Relaxed point defects in HfSnO4 (P2/c)

Each is one defect in a periodic cell, named by the atoms that it adds and removes. Nearby atoms may have rearranged, and its site needn't be the most stable one. Unless it was free, the lattice is the bulk crystal's, which may come from another functional.

Sn in place of one O atom (Hf16O63Sn17, charge -4), loosely relaxed in r2SCAN:
96
Lattice="9.6582 -5.7394 0.1359 -9.6582 -5.7394 -0.1359 -0.0562 -5.7394 -10.4689" pbc="T T T"
O -1.3 -6.575 -10.303
O -5.996 -12.088 -10.157
O -6.193 -9.286 -10.221
O -1.448 -15.075 -10.115
O -1.414 -9.274 -10.067
O -1.069 -12.141 -10.008
O 3.689 -12.067 -10.036
O 3.465 -9.256 -10.019
Hf 9.45 -10.886 -9.267
Sn -2.471 -13.386 -9.198
Hf -4.912 -10.468 -9.203
Sn 2.434 -13.294 -9.087
Hf -0.014 -10.462 -9.106
Hf 4.821 -10.489 -9.081
Sn -2.5 -7.71 -9.139
Sn 2.435 -7.655 -9.125
O -3.878 -12.097 -8.474
O -3.557 -9.278 -8.283
O 5.95 -9.099 -8.302
O 1.134 -6.368 -8.317
O 5.879 -12.085 -8.2
O 1.268 -9.106 -8.232
O 1.142 -11.717 -8.075
Sn 0.469 -14.593 -7.907
O -1.192 -5.631 -7.767
O -5.837 -10.93 -7.456
O -5.926 -8.029 -7.511
O 3.714 -10.845 -7.363
O -1.093 -10.688 -7.41
O -1.379 -8.068 -7.437
O 3.499 -7.995 -7.373
O -1.821 -13.11 -7.298
Sn -7.154 -9.609 -6.58
Hf -4.854 -6.681 -6.551
Hf -0.026 -6.737 -6.574
Hf -0.081 -12.334 -6.468
Sn -2.471 -9.561 -6.534
Sn 2.351 -9.579 -6.532
Hf 4.939 -6.818 -6.529
Sn 7.339 -9.626 -6.442
O -3.726 -10.909 -5.699
O -3.565 -8.004 -5.652
O 1.048 -10.758 -5.558
O 1.301 -7.997 -5.629
O 1.009 -5.235 -5.56
O 5.861 -10.914 -5.469
O 1.294 -13.526 -5.417
O 5.959 -8.065 -5.33
O -6.163 -9.271 -4.82
O 3.451 -9.256 -4.799
O -1.361 -9.196 -4.814
O -5.925 -6.351 -4.832
O 3.734 -6.37 -4.793
O -1.159 -6.348 -4.84
O -1.175 -12.022 -4.711
O -1.229 -3.392 -4.601
Hf -4.838 -10.56 -3.996
Sn -7.238 -7.616 -3.972
Sn -2.452 -7.618 -3.951
Hf -0.053 -10.442 -3.885
Hf 4.813 -10.422 -3.873
Sn 2.403 -7.644 -3.924
Hf -0.014 -4.758 -3.9
Sn 7.211 -7.661 -3.796
O -3.543 -9.248 -3.089
O -3.746 -6.341 -3.076
O 1.099 -12.034 -3.018
O 1.326 -9.233 -3.035
O 1.11 -6.363 -3.01
O 5.927 -6.352 -2.911
O 1.266 -3.457 -2.902
O 6.105 -9.237 -2.842
O -6.15 -7.991 -2.26
O -1.316 -8.001 -2.259
O -5.948 -5.135 -2.286
O -1.099 -10.88 -2.167
O 3.548 -8.004 -2.226
O -1.126 -5.148 -2.18
O -1.392 -2.267 -2.184
O 3.72 -5.149 -2.146
Sn -2.448 -9.577 -1.37
Hf -4.827 -6.691 -1.377
Hf 0.047 -1.134 -1.441
Sn 2.394 -9.585 -1.295
Hf 0.007 -6.741 -1.303
Sn -2.433 -3.855 -1.309
Sn 2.423 -3.867 -1.257
Hf 4.829 -6.778 -1.235
O 1.326 -8.001 -0.597
O 1.124 -10.983 -0.506
O -3.482 -7.939 -0.523
O -3.74 -5.135 -0.462
O 1.107 -5.138 -0.397
O 5.892 -5.128 -0.374
O 1.319 -2.288 -0.362
O 6.069 -8.038 -0.257

Sn in place of one O atom (Hf16O63Sn17, charge +3, atomic moments summing to 0.8 μB), loosely relaxed in r2SCAN:
96
Lattice="9.6582 -5.7394 0.1359 -9.6582 -5.7394 -0.1359 -0.0562 -5.7394 -10.4689" pbc="T T T"
O -1.432 -9.074 -10.27
O -6.18 -9.435 -10.243
O -1.343 -14.934 -10.075
O -5.927 -12.206 -10.123
O -1.206 -6.348 -10.089
O 3.774 -12.014 -9.995
O -1.108 -11.995 -9.919
O 3.307 -9.443 -9.894
Sn -2.553 -7.614 -9.252
Hf -0.104 -16.306 -9.175
Sn -2.418 -13.374 -9.156
Hf -4.832 -10.601 -9.213
Hf 5.037 -10.404 -9.184
Sn 2.393 -13.836 -9.117
Sn 2.355 -7.633 -9.113
Hf -0.457 -10.194 -9.032
Sn 2.112 -11.239 -8.946
O -3.509 -9.285 -8.356
O -3.757 -12.128 -8.29
O -8.407 -9.442 -8.272
O 0.989 -6.433 -8.255
O 5.86 -12.052 -8.209
O 1.252 -9.278 -8.204
O 6.166 -9.201 -8.103
O -1.269 -8.176 -7.641
O -1.267 -13.743 -7.47
O -5.965 -10.917 -7.516
O 3.594 -10.838 -7.473
O -6.088 -8.145 -7.474
O -1.2 -10.919 -7.353
O 3.448 -7.991 -7.385
O -1.188 -5.199 -7.435
Sn -7.261 -9.666 -6.551
Hf -4.886 -6.751 -6.619
Sn -2.516 -9.56 -6.543
Hf -0.082 -6.755 -6.538
Hf -0.113 -12.486 -6.4
Sn 7.242 -9.59 -6.397
Sn 2.383 -9.477 -6.389
Hf 4.78 -6.738 -6.434
O 1.306 -13.72 -5.656
O 1.057 -10.868 -5.692
O -3.805 -10.846 -5.694
O -3.519 -7.938 -5.722
O 5.833 -10.845 -5.626
O 1.255 -7.962 -5.564
O 6.145 -7.974 -5.564
O 1.031 -5.18 -5.608
O -6.191 -9.231 -4.856
O -1.35 -9.209 -4.865
O -5.982 -6.347 -4.94
O -1.143 -12.098 -4.797
O -1.149 -6.348 -4.816
O -1.33 -3.471 -4.838
O 3.509 -9.175 -4.744
O 3.686 -6.325 -4.736
Hf -4.852 -10.465 -3.954
Sn -7.283 -7.625 -4.038
Hf -0.023 -10.458 -3.924
Hf 4.787 -10.519 -3.881
Sn -2.433 -7.635 -3.949
Hf -0.056 -4.765 -3.893
Sn 2.377 -7.582 -3.841
Sn 7.169 -7.646 -3.821
O -3.52 -9.197 -3.055
O 1.301 -9.229 -3.06
O -3.751 -6.352 -3.115
O 1.061 -12.079 -3.043
O 6.073 -9.23 -2.978
O 5.876 -6.34 -2.971
O 1.244 -3.449 -3.005
O 1.066 -6.321 -2.934
O -6.164 -7.991 -2.3
O -5.938 -5.179 -2.295
O -1.395 -2.223 -2.266
O -1.082 -10.84 -2.222
O -1.336 -7.928 -2.195
O -1.111 -5.109 -2.156
O 3.474 -8.001 -2.145
O 3.691 -5.099 -2.112
Sn 2.367 -9.653 -1.359
Sn -2.364 -9.538 -1.357
Hf -4.809 -6.758 -1.396
Sn -2.514 -3.828 -1.421
Hf 4.788 -6.728 -1.281
Sn 2.365 -3.78 -1.323
Hf -0.041 -1.018 -1.333
Hf -0.021 -6.712 -1.236
O -3.704 -5.184 -0.486
O 1.066 -10.906 -0.409
O -3.569 -8.08 -0.358
O 1.277 -8.078 -0.449
O 6.014 -5.134 -0.397
O 1.315 -2.238 -0.365
O 6.034 -8.009 -0.331
O 1.075 -5.04 -0.276

Sn in place of one O atom (Hf16O63Sn17, charge +5, atomic moments summing to 0.7 μB), loosely relaxed in r2SCAN:
96
Lattice="9.6582 -5.7394 0.1359 -9.6582 -5.7394 -0.1359 -0.0562 -5.7394 -10.4689" pbc="T T T"
O -6.141 -9.338 -10.264
O -5.952 -12.102 -10.174
O -1.4 -14.997 -10.118
O -1.415 -9.223 -10.136
O -1.15 -6.366 -10.086
O 3.65 -12.112 -9.95
O 3.431 -9.218 -10.03
O -1.064 -12.113 -9.947
Sn 2.47 -13.595 -9.313
Sn -2.505 -13.413 -9.274
Hf -4.796 -10.548 -9.282
Hf -0.076 -16.241 -9.206
Hf -0.17 -10.362 -9.186
Hf 4.759 -10.446 -9.161
Sn -2.47 -7.645 -9.242
Sn 2.338 -7.595 -9.199
O -3.723 -12.082 -8.345
O -3.572 -9.193 -8.268
O 1.035 -6.339 -8.252
O 1.313 -14.937 -8.24
O 5.901 -12.068 -8.234
O 1.277 -9.267 -8.229
O 6.024 -9.23 -8.179
O -1.371 -13.872 -7.626
O -5.912 -10.82 -7.566
O -1.313 -8.075 -7.539
O -6.178 -7.893 -7.516
O 3.477 -7.855 -7.476
O -1.185 -5.157 -7.482
O -1.06 -11.036 -7.391
O 3.617 -10.776 -7.335
Sn 2.252 -12.099 -6.685
Sn -7.284 -9.713 -6.662
Sn -2.389 -9.621 -6.578
Hf -4.515 -6.808 -6.621
Hf -0.111 -6.701 -6.565
Sn 7.162 -9.606 -6.501
Sn 2.369 -9.215 -6.491
Hf 4.828 -6.669 -6.48
Hf -0.581 -12.723 -6.286
O 1.234 -13.597 -5.695
O -3.766 -10.833 -5.716
O 1.11 -10.772 -5.695
O 5.885 -10.89 -5.605
O -3.452 -8.057 -5.639
O 6.187 -7.939 -5.619
O 0.977 -5.068 -5.647
O 1.261 -7.829 -5.547
O -6.093 -6.42 -5.139
O -6.245 -9.222 -4.961
O -1.259 -9.194 -4.891
O 8.426 -8.994 -4.885
O 3.502 -9.154 -4.795
O -1.19 -6.284 -4.835
O 3.699 -6.308 -4.791
O -1.315 -11.983 -4.679
Hf -4.873 -10.46 -3.983
Hf 4.754 -10.498 -3.889
Hf -0.025 -10.432 -3.87
Sn -7.273 -7.713 -3.939
Sn -2.383 -7.654 -3.911
Hf -0.086 -4.733 -3.913
Sn 7.098 -7.66 -3.774
Sn 2.403 -7.545 -3.825
O -3.843 -6.407 -3.212
O 1.056 -12.105 -3.095
O -3.499 -9.252 -3.086
O 6.104 -9.299 -3.011
O 1.304 -9.193 -3.033
O 5.825 -6.352 -2.96
O 1.048 -6.286 -2.996
O 1.245 -3.489 -2.982
O -5.986 -5.208 -2.376
O -6.145 -8.068 -2.309
O -1.383 -2.275 -2.263
O -1.081 -10.856 -2.2
O -1.31 -7.996 -2.21
O -1.137 -5.138 -2.189
O 3.496 -8.019 -2.148
O 3.671 -5.149 -2.147
Sn 2.389 -9.661 -1.358
Sn -2.433 -9.605 -1.358
Hf -4.837 -6.77 -1.423
Sn -2.47 -3.846 -1.387
Hf -0.021 -6.72 -1.281
Hf -0.034 -1.019 -1.342
Hf 4.794 -6.731 -1.246
Sn 2.365 -3.884 -1.249
O -3.533 -8.019 -0.494
O -3.712 -5.181 -0.546
O 1.092 -10.91 -0.428
O 1.294 -8.056 -0.418
O 5.88 -5.131 -0.353
O 1.27 -2.283 -0.401
O 6.108 -8.016 -0.334
O 1.078 -5.152 -0.285

Sn in place of one O atom (Hf16O63Sn17, charge -1, atomic moments summing to 0.8 μB), loosely relaxed in r2SCAN:
96
Lattice="9.6582 -5.7394 0.1359 -9.6582 -5.7394 -0.1359 -0.0562 -5.7394 -10.4689" pbc="T T T"
O -1.34 -6.606 -10.285
O -6.176 -9.307 -10.182
O -1.517 -15.108 -10.086
O -6.008 -12.115 -10.122
O 3.79 -11.994 -10.078
O -1.441 -9.308 -10.088
O -1.077 -12.182 -9.985
O 3.453 -9.232 -10.001
Sn -2.476 -13.414 -9.204
Hf 9.275 -10.922 -9.194
Hf -4.894 -10.532 -9.218
Sn -2.571 -7.78 -9.192
Sn 2.657 -13.214 -9.084
Hf -0.055 -10.483 -9.1
Hf 4.846 -10.443 -9.123
Sn 2.342 -7.642 -9.115
O -3.789 -12.146 -8.354
O -3.572 -9.31 -8.28
O 0.957 -6.386 -8.276
Sn 0.671 -14.538 -8.169
O 5.914 -12.07 -8.232
O 1.231 -9.139 -8.214
O 1.092 -11.752 -8.062
O 6.092 -9.215 -8.118
O -5.885 -10.947 -7.496
O -5.863 -8.014 -7.478
O -1.408 -7.96 -7.473
O -1.486 -13.601 -7.377
O -1.189 -10.801 -7.4
O 3.723 -10.84 -7.406
O 3.468 -7.988 -7.406
O -1.227 -5.176 -7.435
Sn -7.167 -9.609 -6.556
Hf -4.803 -6.652 -6.576
Sn 2.371 -9.567 -6.534
Sn -2.475 -9.541 -6.534
Hf 4.81 -6.759 -6.481
Hf -0.052 -6.733 -6.469
Hf 0.004 -12.333 -6.449
Sn 7.209 -9.547 -6.408
O -3.773 -10.863 -5.705
O 1.063 -10.762 -5.56
O -3.541 -7.965 -5.645
O 1.29 -7.979 -5.607
O 5.919 -10.806 -5.514
O 6.101 -7.996 -5.499
O 1.031 -5.223 -5.533
O 1.279 -13.559 -5.433
O -5.911 -6.331 -4.865
O -1.312 -3.478 -4.858
O -1.151 -12.029 -4.752
O -6.172 -9.242 -4.823
O -1.343 -9.175 -4.831
O 3.494 -9.221 -4.816
O 3.721 -6.368 -4.751
O -1.164 -6.335 -4.788
Hf -4.843 -10.512 -3.994
Sn -7.225 -7.609 -3.976
Hf -0.051 -10.423 -3.879
Sn -2.453 -7.614 -3.925
Sn 2.394 -7.648 -3.881
Hf -0.009 -4.735 -3.89
Hf 4.772 -10.448 -3.828
Sn 7.24 -7.655 -3.835
O -3.547 -9.222 -3.081
O -3.774 -6.338 -3.069
O 1.111 -12.038 -3.015
O 1.331 -9.247 -3.02
O 1.088 -6.344 -3.017
O 5.947 -6.347 -2.972
O 6.122 -9.226 -2.925
O 1.267 -3.444 -2.917
O -6.157 -7.998 -2.265
O -5.965 -5.136 -2.254
O -1.335 -2.322 -2.277
O -1.11 -10.895 -2.189
O -1.332 -8.006 -2.224
O 3.552 -8.025 -2.208
O -1.133 -5.156 -2.202
O 3.719 -5.14 -2.15
Sn -2.444 -9.583 -1.386
Hf -4.845 -6.728 -1.359
Sn -2.445 -3.88 -1.352
Hf 0.029 -1.108 -1.438
Hf 4.859 -6.763 -1.311
Hf 0.02 -6.736 -1.293
Sn 2.36 -9.601 -1.241
Sn 2.414 -3.864 -1.248
O 1.332 -7.991 -0.596
O -3.728 -5.179 -0.467
O 1.011 -10.947 -0.413
O -3.547 -8.01 -0.446
O 1.089 -5.127 -0.376
O 5.922 -5.127 -0.394
O 1.3 -2.27 -0.366
O 6.062 -8.069 -0.328

Sn in place of one O atom (Hf16O63Sn17, charge -3, atomic moments summing to 0.8 μB), loosely relaxed in r2SCAN:
96
Lattice="9.6582 -5.7394 0.1359 -9.6582 -5.7394 -0.1359 -0.0562 -5.7394 -10.4689" pbc="T T T"
O -1.319 -6.606 -10.327
O -6.223 -9.309 -10.159
O -1.447 -15.08 -10.134
O -5.954 -12.123 -10.118
O -1.435 -9.289 -10.074
O -1.09 -12.125 -10.04
O 3.696 -12.061 -10.035
O 3.458 -9.253 -10.015
Hf 9.382 -10.925 -9.289
Sn -2.477 -13.388 -9.239
Hf -4.883 -10.492 -9.217
Sn 2.444 -13.262 -9.075
Hf -0.05 -10.461 -9.102
Hf 4.819 -10.478 -9.078
Sn -2.519 -7.721 -9.141
Sn 2.406 -7.657 -9.128
O -3.77 -12.087 -8.37
O -3.58 -9.27 -8.273
O 5.984 -9.107 -8.308
O 1.12 -6.352 -8.316
O 5.866 -12.087 -8.196
O 1.251 -9.116 -8.217
O 1.14 -11.723 -8.081
Sn 0.474 -14.608 -7.928
O -1.224 -5.667 -7.78
O -1.407 -13.303 -7.524
O -5.838 -10.933 -7.488
O -1.371 -8.097 -7.456
O -5.957 -7.997 -7.501
O 3.712 -10.825 -7.356
O -1.136 -10.739 -7.399
O 3.493 -7.989 -7.393
Sn -7.13 -9.625 -6.567
Hf -0.032 -6.748 -6.57
Sn -2.484 -9.559 -6.532
Sn 2.373 -9.542 -6.521
Hf 4.873 -6.788 -6.502
Hf -4.864 -6.672 -6.545
Hf 0.003 -12.28 -6.434
Sn 7.311 -9.706 -6.419
O -3.762 -10.868 -5.689
O -3.566 -7.986 -5.654
O 1.311 -7.979 -5.611
O 0.98 -5.237 -5.567
O 1.063 -10.718 -5.544
O 1.282 -13.516 -5.429
O 5.819 -10.899 -5.443
O 6.09 -7.952 -5.449
O -6.173 -9.257 -4.799
O -1.36 -9.18 -4.821
O 3.494 -9.211 -4.796
O 3.718 -6.357 -4.771
O -5.96 -6.349 -4.827
O -1.175 -6.338 -4.844
O -1.167 -11.982 -4.744
O -1.208 -3.369 -4.604
Hf -4.841 -10.544 -3.98
Sn -7.248 -7.628 -3.964
Hf -0.061 -10.405 -3.863
Sn -2.457 -7.609 -3.95
Sn 2.406 -7.638 -3.892
Hf -0.023 -4.756 -3.903
Hf 4.776 -10.445 -3.83
Sn 7.229 -7.639 -3.815
O -3.545 -9.236 -3.086
O -3.764 -6.348 -3.068
O 1.088 -12.036 -3.038
O 1.338 -9.229 -3.016
O 1.114 -6.349 -3.001
O 6.097 -9.225 -2.884
O 5.925 -6.35 -2.921
O 1.248 -3.437 -2.889
O -6.163 -8.001 -2.251
O -1.306 -8.019 -2.269
O -1.101 -10.887 -2.174
O 3.548 -8.014 -2.195
O -1.141 -5.156 -2.192
O -5.967 -5.144 -2.245
O -1.403 -2.265 -2.194
O 3.714 -5.151 -2.136
Hf 0.049 -1.147 -1.455
Sn -2.45 -9.589 -1.381
Hf -4.842 -6.716 -1.373
Sn 2.383 -9.585 -1.257
Hf 0.003 -6.737 -1.306
Sn -2.446 -3.857 -1.332
Hf 4.835 -6.771 -1.236
Sn 2.413 -3.878 -1.247
O 1.323 -7.992 -0.57
O 1.11 -10.993 -0.496
O -3.486 -7.957 -0.534
O -3.734 -5.154 -0.47
O 1.09 -5.134 -0.383
O 5.897 -5.129 -0.37
O 1.309 -2.292 -0.357
O 6.05 -8.06 -0.261

Sn in place of one Hf atom (Hf15O64Sn17, charge -2), loosely relaxed in r2SCAN:
96
Lattice="9.6582 -5.7394 0.1359 -9.6582 -5.7394 -0.1359 -0.0562 -5.7394 -10.4689" pbc="T T T"
O -1.465 -14.807 -10.253
O -6.191 -9.232 -10.156
O -5.977 -12.097 -10.114
O -1.156 -12.064 -10.055
O -1.399 -9.275 -10.08
O -1.224 -6.463 -10.147
O 3.686 -12.1 -9.985
O 3.451 -9.257 -10.017
Sn -0.051 -16.112 -9.16
Sn -2.495 -13.38 -9.239
Hf -4.89 -10.492 -9.232
Hf -0.049 -10.486 -9.162
Sn -2.472 -7.674 -9.191
Sn 2.398 -13.381 -9.084
Hf 4.792 -10.491 -9.092
Sn 2.372 -7.673 -9.131
O -3.785 -12.101 -8.34
O 1.058 -12.066 -8.267
O -3.552 -9.257 -8.305
O 5.877 -12.097 -8.21
O 1.3 -9.274 -8.241
O 6.095 -9.233 -8.168
O 1.122 -6.461 -8.179
O 1.374 -14.815 -8.076
O -1.377 -13.704 -7.483
O -5.926 -10.858 -7.486
O -6.077 -7.962 -7.506
O -1.342 -8.027 -7.48
O -1.126 -10.872 -7.439
O 3.704 -10.847 -7.368
O 3.505 -8.007 -7.4
O -1.233 -5.214 -7.258
Hf -0.012 -12.495 -6.566
Sn -7.232 -9.557 -6.593
Sn -2.437 -9.58 -6.581
Hf -4.838 -6.69 -6.596
Hf -0.041 -6.702 -6.575
Sn 2.373 -9.56 -6.506
Hf 4.798 -6.735 -6.487
Sn 7.216 -9.545 -6.436
O -3.765 -10.86 -5.717
O 1.063 -10.864 -5.664
O -3.519 -7.97 -5.708
O 1.309 -13.696 -5.579
O 5.882 -10.82 -5.563
O 1.277 -7.999 -5.604
O 1.092 -5.122 -5.61
O 6.121 -7.97 -5.538
O -1.127 -12.098 -4.861
O -1.355 -9.256 -4.853
O -6.146 -9.229 -4.879
O -5.94 -6.355 -4.875
O 3.484 -9.227 -4.783
O -1.081 -6.382 -4.765
O 3.709 -6.37 -4.76
O -1.327 -3.483 -4.835
Hf -4.851 -10.524 -3.995
Sn -7.266 -7.643 -4.008
Sn -2.434 -7.642 -3.982
Hf -0.019 -10.509 -3.933
Hf 4.807 -10.473 -3.859
Sn 2.367 -7.647 -3.899
Hf -0.024 -4.77 -3.92
Sn 7.249 -7.647 -3.819
O 1.038 -12.122 -3.089
O -3.554 -9.23 -3.112
O -3.762 -6.356 -3.115
O 1.285 -9.224 -3.019
O 1.084 -6.36 -2.992
O 5.906 -6.371 -2.959
O 1.313 -3.517 -3.002
O 6.131 -9.228 -2.935
O -6.181 -7.971 -2.283
O -1.353 -7.954 -2.277
O -5.925 -5.083 -2.29
O -1.135 -10.86 -2.244
O 3.495 -7.971 -2.181
O -1.106 -5.124 -2.19
O -1.32 -2.26 -2.25
O 3.723 -5.121 -2.137
Sn -2.469 -9.557 -1.396
Hf -4.862 -6.692 -1.394
Sn 2.399 -9.547 -1.282
Hf -0.03 -6.757 -1.287
Sn -2.415 -3.821 -1.348
Sn 2.393 -3.842 -1.274
Hf -0.001 -0.962 -1.277
Hf 4.818 -6.736 -1.232
O 1.189 -10.953 -0.592
O -3.626 -7.967 -0.482
O -3.746 -5.109 -0.486
O 1.336 -7.966 -0.371
O 1.083 -5.134 -0.416
O 5.885 -5.119 -0.367
O 1.298 -2.289 -0.374
O 6.11 -8.009 -0.318
